Relaxed surfaces of Cu2InAlSe4 (I-4)

Miller indices refer to the conventional cell with roughly a = 5.7 Å, c = 11.3 Å. A slab's termination, or an adsorbate's site, needn't be the most stable one. Unless it was free, the lattice is the bulk crystal's, which may come from another functional.

A (110) slab (3 Al, 6 Cu, 3 In and 12 Se atoms), relaxed in r2SCAN with the first 8 atoms held:
24
Lattice="6.9105 0 0 -2.2692 6.5273 0 0 0 24.4728" pbc="T T F"
Se 1.105 4.108 11.175
Cu 3.455 0 11.279
Al -1.135 3.264 11.279
Se 5.714 0.871 11.384
Cu 0 0 13.282
Se 2.306 0.689 13.298
In 2.321 3.264 13.282
Se 4.748 4.123 13.265
Se 1.103 4.041 6.941
Se 5.707 0.739 7.093
Cu -0.808 2.996 7.813
Al 1.506 6.112 7.86
Cu 2.138 3.541 9.014
In 0.069 0.036 9.241
Se 2.467 0.984 9.263
Se 4.561 3.961 9.328
Se 5.708 0.946 15.174
Al 3.494 0.034 15.312
Se 1.066 4.149 15.39
Cu 5.558 3.444 15.506
Cu 2.713 3.116 16.706
In -1.966 6.09 16.733
Se 2.477 0.819 17.306
Se 4.674 3.815 17.695

A (110) slab (6 Al, 12 Cu, 6 In and 24 Se atoms), relaxed in r2SCAN:
48
Lattice="8.0092 0 0 0 11.2639 0 0 0 26.3538" pbc="T T F"
Se 4.228 6.787 6.753
Se 2.218 2.081 7.737
Cu 2.897 8.148 7.924
Al 5.86 7.683 8.162
In 7.803 5.783 8.801
Cu 4.099 5.627 8.907
Se 6.056 9.959 8.951
In 3.824 0.198 9.127
Cu 0.911 0.736 9.099
Se 5.892 3.954 9.076
Se 2.124 4.155 9.11
Se 1.773 9.685 9.155
Cu 6.016 8.412 10.847
Se 3.957 7.009 10.978
Se 0.011 1.55 11.107
Al 5.999 2.875 11.15
Cu 2.032 3.003 11.192
Se 7.988 6.989 11.243
Al 1.933 8.355 11.171
Se 4.001 1.534 11.349
Se 5.892 9.675 13.074
Se 2.135 9.801 13.083
In 4.047 5.584 13.197
Cu 7.939 5.611 13.193
Cu 4.075 11.243 13.161
In 7.967 11.216 13.157
Se 6.122 4.043 13.279
Se 1.87 4.169 13.271
Se 0.004 7.166 15.005
Se 4.026 1.357 15.111
Al 2.071 2.723 15.183
Se 3.993 7.182 15.247
Al 6.015 8.507 15.203
Cu 1.973 8.634 15.162
Se 0.048 1.377 15.376
Cu 5.998 2.78 15.507
Se 2.231 4.054 17.199
In 0.18 5.83 17.227
Se 1.881 9.787 17.244
Cu 3.093 6.368 17.255
Se 6.122 9.586 17.278
Se 5.958 4.327 17.403
Cu 7.915 11.259 17.447
In 4.211 0.151 17.553
Al 6.154 2.051 18.192
Cu 1.108 2.517 18.43
Se 1.787 7.713 18.617
Se 7.786 1.155 19.601

A (110) slab (5 Al, 10 Cu, 5 In and 20 Se atoms), relaxed in r2SCAN with the first 16 atoms held:
40
Lattice="6.9105 0 0 -2.2692 6.5273 0 0 0 32.4821" pbc="T T F"
Cu 0 0 13.282
Se 2.306 0.689 13.298
In 2.321 3.264 13.282
Se 4.748 4.123 13.265
Se 5.695 0.844 15.179
Al 3.455 0 15.284
Cu -1.135 3.264 15.284
Se 1.124 4.135 15.389
In 0 0 17.286
Se 2.427 0.859 17.27
Cu 2.321 3.264 17.286
Se 4.627 3.952 17.303
Se 1.105 4.108 19.184
Cu 3.455 0 19.289
Al -1.135 3.264 19.289
Se 5.714 0.871 19.393
Se 1.085 4.044 6.893
Se 5.703 0.73 7.071
Cu -0.81 2.991 7.787
Al 1.501 6.103 7.833
Cu 2.121 3.536 8.963
In 0.065 0.017 9.214
Se 2.456 0.98 9.229
Se 4.545 3.944 9.297
Se 1.088 4.105 11.115
Cu 3.445 0.011 11.233
Al 5.747 3.25 11.26
Se 5.727 0.849 11.366
Cu 6.897 0.016 21.337
Se 2.319 0.654 21.318
In 2.29 3.248 21.334
Se 4.745 4.122 21.318
Se 5.698 0.946 23.216
Al 3.488 0.02 23.344
Se 1.056 4.138 23.448
Cu 5.548 3.432 23.559
Cu 2.716 3.116 24.753
In -1.974 6.094 24.777
Se 2.475 0.817 25.336
Se 4.67 3.822 25.748
